Relaxed structures from a DFT study of Au at the coincidence interface of Cu(111) with Ru(0001)

They can include metastable forms and reference structures, such as a clean host or a free molecule. Learned potentials proposed many of the starting structures, and made any amorphous part.

A periodic cell (AuCu90Ru48), relaxed in r2SCAN with the first 25 atoms held:
139
Lattice="8.8487 2.1895 0 -6.3205 6.5684 0 0 0 23.3596" pbc="T T T"
Ru 1.865 1.82 19.224
Ru -0.64 2.51 19.224
Ru 6.286 2.876 19.211
Ru 3.736 3.631 19.201
Ru 1.248 4.398 19.211
Ru -1.245 5.075 19.206
Ru 5.706 5.415 19.201
Ru -3.764 5.81 19.211
Ru 3.176 6.228 19.201
Ru -6.305 6.564 19.224
Ru 0.625 6.946 19.206
Ru -1.931 7.631 19.206
Cu 0.414 1.442 21.442
Cu 3.009 1.428 21.478
Cu 5.542 1.465 21.459
Cu 1.751 3.516 21.503
Cu -0.872 3.696 21.478
Cu 6.797 3.752 21.503
Cu 0.398 5.747 21.459
Cu -4.779 5.815 21.503
Cu -2.171 5.871 21.459
Cu 1.633 7.959 21.478
Cu 4.341 3.645 21.597
Cu -3.459 3.742 21.597
Cu 2.886 5.696 21.597
Cu 1.687 0.738 0.17
Cu -2.117 2.923 0.215
Cu 0.397 2.896 0.171
Cu 2.967 2.902 0.217
Cu 5.528 2.894 0.227
Cu 8.022 2.89 0.169
Cu -3.392 5.144 0.227
Cu -0.874 5.102 0.185
Cu 1.648 5.053 0.23
Cu -2.088 7.304 0.185
Cu 0.426 7.254 0.184
Cu 2.934 7.267 0.216
Cu 4.211 5.094 0.275
Cu -0.843 2.163 2.248
Cu 1.682 2.185 2.249
Cu -5.882 6.559 2.247
Cu -0.837 6.553 2.245
Cu 4.228 2.182 2.262
Cu 6.768 2.159 2.253
Cu -2.114 4.368 2.261
Cu 0.403 4.353 2.259
Cu 2.945 4.361 2.288
Cu 5.487 4.357 2.282
Cu 1.693 6.543 2.263
Cu -3.363 6.58 2.254
Cu 4.218 6.563 2.284
Cu 5.496 1.443 4.301
Cu 0.434 1.451 4.314
Cu 2.958 1.461 4.311
Cu -3.361 3.63 4.326
Cu -0.841 3.624 4.312
Cu 1.684 3.639 4.329
Cu 4.223 3.636 4.334
Cu 6.757 3.618 4.316
Cu -4.614 5.838 4.316
Cu -2.095 5.827 4.301
Cu 0.434 5.821 4.306
Cu 2.964 5.827 4.337
Cu 1.716 8.013 4.308
Cu -0.822 5.088 6.346
Cu -2.091 7.293 6.342
Cu 0.465 7.293 6.34
Cu 1.705 0.737 6.377
Cu -2.094 2.867 6.366
Cu 0.425 2.911 6.392
Cu 2.949 2.923 6.386
Cu 5.49 2.893 6.374
Cu 8.04 2.901 6.377
Cu -3.345 5.089 6.361
Cu 1.703 5.106 6.388
Cu 4.232 5.093 6.4
Cu 2.998 7.297 6.382
Cu -0.774 6.585 8.325
Cu 4.187 2.188 8.41
Cu 6.771 2.19 8.413
Cu -2.07 4.275 8.355
Cu 0.454 4.387 8.446
Cu -3.362 6.556 8.382
Cu 1.761 6.598 8.42
Cu -0.816 2.148 8.471
Cu 1.684 2.202 8.47
Cu 5.478 4.331 8.463
Cu 2.964 4.393 8.473
Cu 4.268 6.544 8.461
Cu -5.851 6.568 8.464
Cu 5.433 1.515 10.401
Au -1.979 5.73 10.428
Cu 0.587 5.952 10.449
Cu 2.899 1.378 10.498
Cu -0.657 3.564 10.537
Cu 6.712 3.656 10.542
Cu -4.636 5.774 10.538
Cu 1.659 8.139 10.514
Cu 0.457 1.43 10.585
Cu -3.336 3.539 10.572
Cu 4.161 3.609 10.564
Cu 1.759 3.677 10.552
Cu 3.009 5.888 10.569
Ru 3.396 2.185 12.829
Ru 0.824 2.876 12.811
Ru 7.818 3.244 12.809
Ru -1.717 3.631 12.834
Ru 5.294 4 12.825
Ru 2.735 4.687 12.826
Ru 0.18 5.404 12.844
Ru 4.606 6.561 12.833
Ru -4.846 6.927 12.816
Ru 2.107 7.234 12.818
Ru -0.391 8 12.841
Ru -2.348 6.212 12.93
Ru 1.893 1.806 14.943
Ru -0.641 2.528 14.937
Ru 6.317 2.898 14.934
Ru 1.261 4.351 14.937
Ru -1.274 5.078 14.945
Ru 0.635 6.903 14.922
Ru -1.897 7.658 14.943
Ru 2.525 8.728 14.939
Ru 3.79 3.634 14.955
Ru 5.675 5.446 14.957
Ru -3.81 5.812 14.963
Ru 3.159 6.175 14.957
Ru 3.362 2.169 17.102
Ru 0.834 2.903 17.099
Ru 7.787 3.257 17.099
Ru -1.689 3.623 17.102
Ru 5.258 3.983 17.116
Ru 2.727 4.73 17.116
Ru 0.203 5.459 17.08
Ru -2.316 6.185 17.088
Ru 4.637 6.545 17.121
Ru -4.848 6.915 17.102
Ru 2.1 7.279 17.099
Ru -0.426 8.001 17.082

A periodic cell (AuCu90Ru48), relaxed in r2SCAN with the first 25 atoms held:
139
Lattice="8.8487 2.1895 0 -6.3205 6.5684 0 0 0 23.3596" pbc="T T T"
Ru 1.865 1.82 19.224
Ru -0.64 2.51 19.224
Ru 6.286 2.876 19.211
Ru 3.736 3.631 19.201
Ru 1.248 4.398 19.211
Ru -1.245 5.075 19.206
Ru 5.706 5.415 19.201
Ru -3.764 5.81 19.211
Ru 3.176 6.228 19.201
Ru -6.305 6.564 19.224
Ru 0.625 6.946 19.206
Ru -1.931 7.631 19.206
Cu 0.414 1.442 21.442
Cu 3.009 1.428 21.478
Cu 5.542 1.465 21.459
Cu 1.751 3.516 21.503
Cu -0.872 3.696 21.478
Cu 6.797 3.752 21.503
Cu 0.398 5.747 21.459
Cu -4.779 5.815 21.503
Cu -2.171 5.871 21.459
Cu 1.633 7.959 21.478
Cu 4.341 3.645 21.597
Cu -3.459 3.742 21.597
Cu 2.886 5.696 21.597
Cu 1.687 0.739 0.169
Cu -2.117 2.923 0.216
Cu 0.396 2.896 0.17
Cu 2.967 2.903 0.217
Cu 5.529 2.896 0.228
Cu 8.023 2.889 0.17
Cu -3.392 5.144 0.228
Cu -0.874 5.102 0.184
Cu 1.649 5.053 0.23
Cu -2.087 7.305 0.184
Cu 0.426 7.254 0.184
Cu 2.936 7.266 0.216
Cu 4.212 5.094 0.278
Cu -0.844 2.16 2.248
Cu 1.68 2.187 2.248
Cu -5.878 6.558 2.247
Cu -0.837 6.554 2.243
Cu 4.227 2.185 2.261
Cu 6.769 2.16 2.253
Cu -2.114 4.367 2.262
Cu 0.401 4.353 2.255
Cu 2.945 4.362 2.292
Cu 5.489 4.358 2.291
Cu 1.695 6.543 2.262
Cu -3.362 6.581 2.254
Cu 4.221 6.563 2.291
Cu 0.435 1.447 4.315
Cu 5.494 1.448 4.297
Cu 2.95 1.468 4.306
Cu -3.357 3.631 4.341
Cu -0.842 3.613 4.307
Cu 1.681 3.643 4.329
Cu 4.221 3.638 4.341
Cu 6.758 3.617 4.328
Cu -4.607 5.838 4.327
Cu -2.097 5.827 4.298
Cu 0.435 5.822 4.298
Cu 2.966 5.83 4.342
Cu 1.725 8.017 4.303
Cu -0.823 5.045 6.309
Cu -2.128 7.313 6.309
Cu 0.49 7.313 6.306
Cu 1.703 0.731 6.39
Cu -2.093 2.871 6.394
Cu 0.434 2.897 6.392
Cu 2.942 2.931 6.392
Cu 5.486 2.901 6.388
Cu 8.043 2.907 6.39
Cu -3.337 5.088 6.388
Cu 1.706 5.111 6.39
Cu 4.233 5.096 6.409
Cu 3.005 7.299 6.393
Cu 4.165 2.231 8.443
Cu 6.787 2.239 8.445
Cu -3.397 6.537 8.445
Au -0.81 6.557 8.385
Cu 1.801 6.597 8.449
Cu -0.808 2.162 8.492
Cu 1.696 2.181 8.488
Cu -2.085 4.276 8.45
Cu 0.493 4.326 8.453
Cu 5.48 4.35 8.481
Cu 2.972 4.398 8.481
Cu 4.271 6.544 8.48
Cu -5.855 6.571 8.489
Cu 2.916 1.321 10.531
Cu 5.377 1.492 10.484
Cu -0.671 3.645 10.545
Cu -2.016 5.7 10.497
Cu 0.561 5.94 10.5
Cu 1.65 8.146 10.537
Cu 0.451 1.45 10.595
Cu -3.294 3.59 10.584
Cu 4.167 3.629 10.578
Cu 1.768 3.665 10.562
Cu 6.712 3.678 10.559
Cu -4.593 5.764 10.559
Cu 3.013 5.895 10.586
Ru 3.398 2.189 12.828
Ru 0.824 2.882 12.816
Ru 7.819 3.245 12.816
Ru -1.717 3.633 12.829
Ru 5.298 4 12.833
Ru 2.736 4.689 12.833
Ru 4.609 6.559 12.834
Ru -4.847 6.931 12.817
Ru 2.111 7.234 12.828
Ru 0.182 5.407 12.858
Ru -2.345 6.217 12.861
Ru -0.377 7.999 12.86
Ru 1.894 1.807 14.94
Ru -0.641 2.529 14.941
Ru 6.32 2.9 14.943
Ru 1.263 4.353 14.945
Ru -1.278 5.082 14.933
Ru -3.801 5.816 14.947
Ru 0.637 6.903 14.934
Ru -1.897 7.651 14.931
Ru 2.529 8.73 14.942
Ru 3.791 3.635 14.958
Ru 5.677 5.448 14.96
Ru 3.163 6.175 14.962
Ru 3.364 2.168 17.101
Ru 0.834 2.902 17.099
Ru 7.789 3.258 17.1
Ru -1.688 3.626 17.101
Ru 5.258 3.984 17.118
Ru 2.729 4.73 17.117
Ru 0.201 5.458 17.081
Ru -2.315 6.185 17.082
Ru 4.639 6.548 17.119
Ru -4.845 6.915 17.101
Ru 2.102 7.28 17.101
Ru -0.428 8.001 17.082

A slab (AuCu90Ru48), relaxed in r2SCAN with the first 25 atoms held:
139
Lattice="8.8487 2.1895 0 -6.3205 6.5684 0 0 0 34.05" pbc="T T F"
Ru 1.866 1.82 12.896
Ru -0.639 2.51 12.896
Ru 6.286 2.876 12.884
Ru 3.737 3.631 12.874
Ru 1.248 4.398 12.884
Ru -1.245 5.075 12.879
Ru 5.706 5.415 12.874
Ru -3.764 5.81 12.884
Ru 3.176 6.228 12.874
Ru -6.305 6.564 12.896
Ru 0.625 6.947 12.879
Ru -1.93 7.631 12.879
Cu 0.414 1.442 15.114
Cu 5.542 1.466 15.132
Cu 0.399 5.747 15.132
Cu -2.17 5.871 15.132
Cu 3.009 1.429 15.15
Cu 1.751 3.516 15.176
Cu -0.872 3.696 15.15
Cu 6.798 3.752 15.176
Cu -4.779 5.815 15.176
Cu 1.633 7.959 15.15
Cu 4.342 3.646 15.269
Cu -3.458 3.742 15.269
Cu 2.887 5.697 15.269
Ru 3.356 2.174 6.51
Ru 0.827 2.9 6.509
Ru 7.784 3.263 6.51
Ru -1.699 3.627 6.509
Ru 5.254 3.994 6.512
Ru 2.727 4.726 6.512
Ru 0.198 5.454 6.506
Ru -2.33 6.185 6.506
Ru 4.624 6.549 6.513
Ru -4.857 6.917 6.51
Ru 2.098 7.28 6.509
Ru -0.433 8.009 6.506
Ru 1.884 1.807 8.614
Ru -0.643 2.534 8.614
Ru 6.308 2.902 8.609
Ru 3.78 3.632 8.607
Ru 1.255 4.361 8.608
Ru -1.275 5.088 8.601
Ru 5.677 5.453 8.607
Ru -3.803 5.819 8.608
Ru 3.152 6.186 8.606
Ru 0.624 6.916 8.601
Ru -1.909 7.646 8.601
Ru 2.519 8.74 8.614
Ru 3.361 2.171 10.776
Ru 0.832 2.907 10.781
Ru 7.784 3.262 10.782
Ru -1.691 3.63 10.776
Ru 5.254 3.99 10.789
Ru 2.728 4.734 10.788
Ru 0.201 5.462 10.754
Ru -2.319 6.185 10.754
Ru 4.636 6.55 10.788
Ru -4.848 6.915 10.781
Ru 2.1 7.283 10.776
Ru -0.433 8.005 10.755
Cu 1.681 0.729 17.213
Cu 0.393 2.889 17.213
Cu 8.015 2.883 17.213
Cu -0.877 5.095 17.229
Cu 0.42 7.249 17.23
Cu -2.094 7.295 17.229
Cu -2.122 2.916 17.258
Cu 2.962 2.894 17.258
Cu 5.521 2.887 17.27
Cu 1.644 5.048 17.27
Cu -3.395 5.136 17.271
Cu 4.206 5.086 17.314
Cu 2.929 7.26 17.258
Cu 6.75 2.15 19.311
Cu -0.855 2.154 19.299
Cu 1.669 2.17 19.299
Cu 4.213 2.168 19.315
Cu 0.392 4.345 19.309
Cu 2.933 4.35 19.332
Cu 5.475 4.347 19.333
Cu -2.125 4.357 19.314
Cu -5.9 6.544 19.3
Cu -0.852 6.542 19.304
Cu 1.676 6.532 19.316
Cu 4.205 6.55 19.333
Cu -3.379 6.564 19.31
Cu 0.407 1.427 21.371
Cu 2.935 1.434 21.374
Cu 5.468 1.426 21.377
Cu -3.383 3.617 21.385
Cu -0.861 3.613 21.373
Cu 1.666 3.617 21.378
Cu 4.201 3.616 21.386
Cu 6.733 3.611 21.38
Cu -4.646 5.811 21.381
Cu -2.121 5.809 21.374
Cu 0.406 5.806 21.376
Cu 2.937 5.807 21.388
Cu 1.679 7.993 21.378
Cu 1.669 0.698 23.439
Cu -2.123 2.884 23.443
Cu 0.402 2.886 23.438
Cu 2.932 2.887 23.443
Cu 5.462 2.885 23.442
Cu 7.991 2.884 23.446
Cu -3.387 5.076 23.442
Cu -0.861 5.074 23.438
Cu 1.667 5.075 23.442
Cu 4.199 5.075 23.447
Cu -2.124 7.264 23.438
Cu 0.406 7.264 23.446
Cu 2.934 7.266 23.451
Cu -0.863 2.148 25.501
Cu 1.664 2.15 25.495
Cu 4.194 2.145 25.495
Cu 6.713 2.153 25.5
Cu -2.126 4.337 25.496
Cu 0.4 4.336 25.498
Cu 2.932 4.338 25.497
Cu 5.459 4.338 25.501
Cu -5.907 6.534 25.501
Cu -3.389 6.527 25.498
Cu -0.862 6.525 25.498
Cu 1.667 6.515 25.501
Cu 4.197 6.528 25.504
Cu 2.929 1.42 27.539
Cu -3.386 3.608 27.544
Cu -0.867 3.606 27.542
Cu 1.672 3.604 27.54
Cu 4.192 3.6 27.541
Cu -2.124 5.789 27.541
Cu 5.407 1.412 27.56
Cu 0.426 1.462 27.562
Cu 6.696 3.648 27.564
Cu 0.378 5.748 27.562
Cu 2.959 5.75 27.563
Cu -4.602 5.796 27.563
Au 1.666 7.983 27.763

A slab (AuCu90Ru48), relaxed in r2SCAN with the first 25 atoms held:
139
Lattice="8.8487 2.1895 0 -6.3205 6.5684 0 0 0 34.05" pbc="T T F"
Ru 1.866 1.82 12.896
Ru -0.639 2.51 12.896
Ru 6.286 2.876 12.884
Ru 3.737 3.631 12.874
Ru 1.248 4.398 12.884
Ru -1.245 5.075 12.879
Ru 5.706 5.415 12.874
Ru -3.764 5.81 12.884
Ru 3.176 6.228 12.874
Ru -6.305 6.564 12.896
Ru 0.625 6.947 12.879
Ru -1.93 7.631 12.879
Cu 0.414 1.442 15.114
Cu 5.542 1.466 15.132
Cu 0.399 5.747 15.132
Cu -2.17 5.871 15.132
Cu 3.009 1.429 15.15
Cu 1.751 3.516 15.176
Cu -0.872 3.696 15.15
Cu 6.798 3.752 15.176
Cu -4.779 5.815 15.176
Cu 1.633 7.959 15.15
Cu 4.342 3.646 15.269
Cu -3.458 3.742 15.269
Cu 2.887 5.697 15.269
Ru 3.356 2.174 6.509
Ru 0.827 2.9 6.509
Ru 7.784 3.263 6.509
Ru -1.699 3.627 6.509
Ru 5.254 3.995 6.512
Ru 2.727 4.726 6.512
Ru 0.198 5.454 6.506
Ru -2.33 6.186 6.506
Ru 4.624 6.55 6.512
Ru -4.857 6.917 6.509
Ru 2.098 7.28 6.509
Ru -0.433 8.009 6.506
Ru 1.884 1.807 8.614
Ru -0.643 2.535 8.614
Ru 6.309 2.902 8.608
Ru 3.78 3.632 8.607
Ru 1.255 4.361 8.607
Ru -1.275 5.088 8.601
Ru 5.677 5.453 8.607
Ru -3.803 5.819 8.608
Ru 3.152 6.186 8.606
Ru 0.624 6.916 8.601
Ru -1.909 7.646 8.601
Ru 2.519 8.74 8.614
Ru 3.361 2.171 10.776
Ru 0.833 2.907 10.781
Ru 7.784 3.262 10.782
Ru -1.691 3.63 10.776
Ru 5.254 3.99 10.789
Ru 2.728 4.734 10.788
Ru 0.201 5.462 10.754
Ru -2.319 6.185 10.754
Ru 4.636 6.55 10.788
Ru -4.848 6.915 10.781
Ru 2.1 7.283 10.776
Ru -0.433 8.005 10.755
Cu 1.683 0.728 17.212
Cu 0.394 2.889 17.214
Cu 8.016 2.884 17.212
Cu -0.877 5.095 17.232
Cu 0.42 7.249 17.23
Cu -2.092 7.295 17.229
Cu -2.121 2.917 17.258
Cu 2.963 2.893 17.257
Cu 5.521 2.888 17.269
Cu 1.643 5.047 17.27
Cu -3.394 5.135 17.272
Cu 4.206 5.086 17.313
Cu 2.929 7.259 17.257
Cu -0.854 2.156 19.299
Cu 1.672 2.169 19.297
Cu 4.217 2.168 19.314
Cu 6.751 2.152 19.308
Cu 0.393 4.344 19.315
Cu 2.932 4.347 19.331
Cu -2.124 4.358 19.321
Cu 5.474 4.351 19.332
Cu -5.899 6.544 19.295
Cu -0.851 6.542 19.309
Cu 1.675 6.531 19.314
Cu 4.204 6.549 19.33
Cu -3.375 6.563 19.31
Cu 0.41 1.429 21.363
Cu 2.946 1.436 21.371
Cu 5.474 1.428 21.379
Cu -3.386 3.621 21.391
Cu -0.861 3.614 21.385
Cu 1.666 3.611 21.382
Cu 4.202 3.617 21.385
Cu 6.728 3.619 21.374
Cu -4.642 5.81 21.372
Cu -2.117 5.81 21.385
Cu 0.407 5.803 21.385
Cu 2.935 5.797 21.381
Cu 1.678 7.993 21.368
Cu 1.7 0.715 23.406
Cu 2.938 2.89 23.447
Cu 5.459 2.887 23.447
Cu 7.965 2.901 23.406
Cu 2.936 7.231 23.408
Cu -2.109 7.268 23.45
Cu -2.129 2.894 23.454
Cu 0.401 2.886 23.452
Cu -3.382 5.079 23.455
Cu -0.858 5.075 23.458
Cu 1.665 5.063 23.453
Cu 4.2 5.07 23.451
Cu 0.409 7.261 23.451
Cu 6.667 2.144 25.526
Cu -0.889 2.196 25.529
Cu 1.694 2.199 25.526
Cu 4.193 2.151 25.517
Cu -2.12 4.341 25.528
Cu 0.398 4.337 25.526
Cu 2.936 4.339 25.519
Cu 5.461 4.331 25.52
Au -5.916 6.525 25.54
Cu -3.329 6.528 25.528
Cu -0.857 6.521 25.525
Cu 1.639 6.476 25.529
Cu 4.23 6.477 25.529
Cu 2.931 1.419 27.58
Cu 5.446 1.41 27.582
Cu -3.376 3.593 27.584
Cu -0.859 3.61 27.59
Cu 1.672 3.619 27.583
Cu 4.197 3.604 27.563
Cu 6.723 3.599 27.582
Cu -2.117 5.79 27.589
Cu 0.399 5.79 27.589
Cu 2.938 5.793 27.582
Cu 0.405 1.462 27.656
Cu -4.61 5.77 27.656
Cu 1.627 7.959 27.656

A slab (AuCu91Ru48), relaxed in r2SCAN with the first 25 atoms held:
140
Lattice="8.8487 2.1895 0 -6.3205 6.5684 0 0 0 34.05" pbc="T T F"
Ru 1.866 1.82 12.896
Ru -0.639 2.51 12.896
Ru 6.286 2.876 12.884
Ru 3.737 3.631 12.874
Ru 1.248 4.398 12.884
Ru -1.245 5.075 12.879
Ru 5.706 5.415 12.874
Ru -3.764 5.81 12.884
Ru 3.176 6.228 12.874
Ru -6.305 6.564 12.896
Ru 0.625 6.947 12.879
Ru -1.93 7.631 12.879
Cu 0.414 1.442 15.114
Cu 5.542 1.466 15.132
Cu 0.399 5.747 15.132
Cu -2.17 5.871 15.132
Cu 3.009 1.429 15.15
Cu 1.751 3.516 15.176
Cu -0.872 3.696 15.15
Cu 6.798 3.752 15.176
Cu -4.779 5.815 15.176
Cu 1.633 7.959 15.15
Cu 4.342 3.646 15.269
Cu -3.458 3.742 15.269
Cu 2.887 5.697 15.269
Au 4.83 2.533 4.287
Ru 3.336 2.168 6.497
Ru 0.825 2.901 6.507
Ru 7.789 3.265 6.506
Ru -1.696 3.631 6.508
Ru 5.261 4.015 6.499
Ru 2.725 4.73 6.508
Ru 0.201 5.452 6.503
Ru -2.33 6.182 6.501
Ru 4.625 6.554 6.509
Ru -4.858 6.916 6.507
Ru 2.101 7.279 6.508
Ru -0.418 7.994 6.493
Ru 1.878 1.806 8.612
Ru -0.642 2.536 8.607
Ru 6.311 2.902 8.61
Ru 3.779 3.634 8.609
Ru 1.254 4.362 8.599
Ru -1.274 5.087 8.593
Ru 5.679 5.458 8.604
Ru -3.804 5.818 8.599
Ru 3.152 6.188 8.599
Ru 0.629 6.912 8.599
Ru -1.909 7.645 8.602
Ru 2.521 8.741 8.607
Ru -2.319 6.185 10.747
Ru -0.432 8.004 10.748
Ru 3.359 2.17 10.769
Ru 0.833 2.908 10.782
Ru 7.785 3.263 10.776
Ru -1.691 3.629 10.778
Ru 5.255 3.991 10.782
Ru 2.728 4.735 10.781
Ru 0.2 5.462 10.755
Ru 4.636 6.549 10.789
Ru -4.846 6.914 10.783
Ru 2.099 7.284 10.778
Cu 1.682 0.729 17.213
Cu 0.393 2.889 17.214
Cu 8.016 2.883 17.213
Cu -0.877 5.095 17.23
Cu 0.42 7.249 17.229
Cu -2.094 7.295 17.229
Cu -2.122 2.916 17.258
Cu 2.962 2.894 17.257
Cu 5.521 2.888 17.27
Cu 1.644 5.047 17.27
Cu -3.395 5.135 17.272
Cu 4.206 5.087 17.314
Cu 2.929 7.26 17.258
Cu 6.75 2.15 19.31
Cu -0.855 2.154 19.3
Cu 1.67 2.17 19.299
Cu 4.213 2.168 19.316
Cu 0.392 4.344 19.31
Cu 2.933 4.349 19.333
Cu 5.475 4.348 19.333
Cu -2.125 4.358 19.317
Cu -5.899 6.544 19.3
Cu -0.852 6.542 19.304
Cu 1.676 6.532 19.315
Cu 4.205 6.55 19.334
Cu -3.378 6.564 19.311
Cu 0.409 1.427 21.37
Cu 2.936 1.434 21.376
Cu 5.468 1.426 21.376
Cu -3.383 3.616 21.388
Cu -0.861 3.612 21.376
Cu 1.667 3.616 21.38
Cu 4.201 3.617 21.387
Cu 6.732 3.611 21.38
Cu -4.645 5.811 21.38
Cu -2.12 5.809 21.376
Cu 0.406 5.804 21.376
Cu 2.937 5.806 21.388
Cu 1.679 7.993 21.376
Cu 1.67 0.698 23.441
Cu -2.123 2.883 23.445
Cu 0.404 2.884 23.441
Cu 2.932 2.887 23.445
Cu 5.463 2.884 23.445
Cu 7.992 2.884 23.441
Cu -3.386 5.076 23.445
Cu -0.86 5.074 23.44
Cu 1.668 5.075 23.444
Cu 4.198 5.075 23.45
Cu -2.123 7.266 23.44
Cu 0.407 7.264 23.441
Cu 2.935 7.265 23.445
Cu -0.861 2.147 25.501
Cu 1.666 2.148 25.501
Cu 4.195 2.148 25.501
Cu 6.724 2.147 25.5
Cu -2.125 4.337 25.501
Cu 0.402 4.336 25.5
Cu 2.93 4.337 25.504
Cu 5.459 4.336 25.503
Cu -5.917 6.527 25.501
Cu -3.389 6.528 25.5
Cu -0.861 6.527 25.498
Cu 1.667 6.527 25.501
Cu 4.196 6.527 25.504
Cu 0.403 1.415 27.543
Cu 2.931 1.415 27.543
Cu 5.46 1.414 27.542
Cu -3.389 3.604 27.545
Cu -0.861 3.604 27.543
Cu 1.666 3.604 27.544
Cu 4.195 3.604 27.545
Cu 6.723 3.604 27.544
Cu -4.653 5.794 27.543
Cu -2.125 5.794 27.542
Cu 0.403 5.794 27.542
Cu 2.931 5.794 27.545
Cu 1.667 7.983 27.543

A slab (AuCu91Ru48), relaxed in r2SCAN with the first 25 atoms held:
140
Lattice="8.8487 2.1895 0 -6.3205 6.5684 0 0 0 34.05" pbc="T T F"
Ru 1.866 1.82 12.896
Ru -0.639 2.51 12.896
Ru 6.286 2.876 12.884
Ru 3.737 3.631 12.874
Ru 1.248 4.398 12.884
Ru -1.245 5.075 12.879
Ru 5.706 5.415 12.874
Ru -3.764 5.81 12.884
Ru 3.176 6.228 12.874
Ru -6.305 6.564 12.896
Ru 0.625 6.947 12.879
Ru -1.93 7.631 12.879
Cu 0.414 1.442 15.114
Cu 5.542 1.466 15.132
Cu 0.399 5.747 15.132
Cu -2.17 5.871 15.132
Cu 3.009 1.429 15.15
Cu 1.751 3.516 15.176
Cu -0.872 3.696 15.15
Cu 6.798 3.752 15.176
Cu -4.779 5.815 15.176
Cu 1.633 7.959 15.15
Cu 4.342 3.646 15.269
Cu -3.458 3.742 15.269
Cu 2.887 5.697 15.269
Au 6.314 2.909 4.301
Ru 3.344 2.171 6.509
Ru 0.827 2.905 6.511
Ru 7.806 3.269 6.5
Ru -1.694 3.641 6.509
Ru 5.241 4.01 6.505
Ru 2.726 4.724 6.514
Ru 0.202 5.454 6.508
Ru -2.332 6.187 6.507
Ru 4.628 6.552 6.514
Ru -4.855 6.914 6.512
Ru 2.109 7.27 6.509
Ru -0.439 7.989 6.497
Ru 1.89 1.809 8.606
Ru -0.638 2.537 8.614
Ru 6.309 2.901 8.613
Ru 3.777 3.635 8.608
Ru 1.255 4.361 8.604
Ru -1.276 5.083 8.593
Ru 5.675 5.456 8.607
Ru -3.803 5.819 8.605
Ru 3.149 6.19 8.598
Ru 0.625 6.913 8.601
Ru -1.91 7.643 8.601
Ru 2.524 8.741 8.615
Ru -0.433 8.004 10.747
Ru 3.363 2.171 10.778
Ru 0.833 2.906 10.78
Ru 7.786 3.263 10.775
Ru -1.691 3.629 10.778
Ru 5.254 3.99 10.782
Ru 2.729 4.735 10.787
Ru 0.2 5.463 10.753
Ru -2.317 6.185 10.752
Ru 4.636 6.549 10.787
Ru -4.848 6.916 10.78
Ru 2.099 7.284 10.779
Cu 1.682 0.729 17.213
Cu 0.393 2.889 17.212
Cu 8.016 2.883 17.211
Cu -0.878 5.095 17.229
Cu 0.42 7.249 17.228
Cu -2.094 7.295 17.228
Cu -2.122 2.916 17.257
Cu 2.962 2.894 17.257
Cu 5.521 2.887 17.269
Cu 1.644 5.047 17.269
Cu -3.395 5.136 17.27
Cu 4.206 5.087 17.314
Cu 2.93 7.26 17.257
Cu 6.75 2.15 19.308
Cu -0.855 2.154 19.298
Cu 1.67 2.17 19.298
Cu 4.214 2.168 19.314
Cu 0.392 4.344 19.308
Cu 2.933 4.349 19.331
Cu 5.475 4.348 19.331
Cu -2.125 4.357 19.314
Cu -5.899 6.544 19.298
Cu -0.852 6.542 19.302
Cu 1.676 6.532 19.313
Cu 4.205 6.55 19.332
Cu -3.378 6.564 19.309
Cu 0.409 1.426 21.367
Cu 2.936 1.434 21.373
Cu 5.468 1.427 21.373
Cu -3.383 3.616 21.385
Cu -0.861 3.612 21.373
Cu 1.666 3.616 21.377
Cu 4.201 3.616 21.384
Cu 6.733 3.611 21.376
Cu -4.645 5.811 21.377
Cu -2.12 5.809 21.373
Cu 0.406 5.804 21.373
Cu 2.937 5.806 21.384
Cu 1.679 7.993 21.373
Cu 1.67 0.698 23.437
Cu -2.122 2.883 23.442
Cu 0.404 2.884 23.437
Cu 2.932 2.886 23.441
Cu 5.463 2.884 23.441
Cu 7.992 2.884 23.437
Cu -3.386 5.076 23.441
Cu -0.859 5.073 23.436
Cu 1.668 5.074 23.44
Cu 4.198 5.075 23.445
Cu -2.122 7.265 23.436
Cu 0.407 7.264 23.436
Cu 2.935 7.265 23.441
Cu -0.861 2.147 25.496
Cu 1.666 2.148 25.496
Cu 4.195 2.147 25.496
Cu 6.724 2.147 25.495
Cu -2.125 4.337 25.496
Cu 0.402 4.336 25.495
Cu 2.93 4.337 25.498
Cu 5.459 4.336 25.499
Cu -5.917 6.527 25.496
Cu -3.389 6.528 25.495
Cu -0.861 6.526 25.493
Cu 1.667 6.527 25.496
Cu 4.196 6.527 25.499
Cu 0.403 1.415 27.537
Cu 2.931 1.415 27.536
Cu 5.46 1.414 27.536
Cu -3.389 3.604 27.539
Cu -0.861 3.604 27.537
Cu 1.666 3.604 27.538
Cu 4.195 3.604 27.539
Cu 6.724 3.604 27.538
Cu -4.653 5.794 27.537
Cu -2.125 5.794 27.535
Cu 0.403 5.794 27.535
Cu 2.931 5.794 27.538
Cu 1.667 7.983 27.537
